Relaxed surfaces of TlRhS2 (R-3m)

Miller indices refer to the conventional cell with roughly a = 3.7 Å, c = 20.7 Å. A slab's termination, or an adsorbate's site, needn't be the most stable one. Unless it was free, the lattice is the bulk crystal's, which may come from another functional.

A (0001) slab (4 Rh, 8 S and 4 Tl atoms), relaxed in r2SCAN+rVV10:
16
Lattice="3.6368 0 0 0 6.2991 0 0 0 28.3213" pbc="T T F"
Tl 0 0.053 7.475
S 0 2.071 9.508
S 1.818 5.275 9.497
Rh 1.818 1.05 10.716
Rh 0 4.19 10.661
S 1.818 3.168 11.823
S 0 6.272 11.86
Tl 0 2.097 14.158
Tl 1.818 5.252 14.163
S 1.818 1.077 16.461
S 0 4.181 16.498
Rh 0 0 17.605
Rh 1.818 3.158 17.66
S 0 2.074 18.825
S 1.818 5.278 18.814
Tl 1.818 0.996 20.847

A (0001) slab (2 Rh, 4 S and 2 Tl atoms), relaxed in r2SCAN+rVV10 with the first 3 atoms held:
8
Lattice="3.6368 0 0 -1.8184 3.1495 0 0 0 26.008" pbc="T T F"
Tl 0 0 11.847
S 0 2.1 14.161
Rh 1.818 1.05 15.328
S 0 0 7.365
Rh 0 2.1 8.53
S 1.818 1.05 9.693
S 0 0 16.539
Tl 0 2.1 18.816
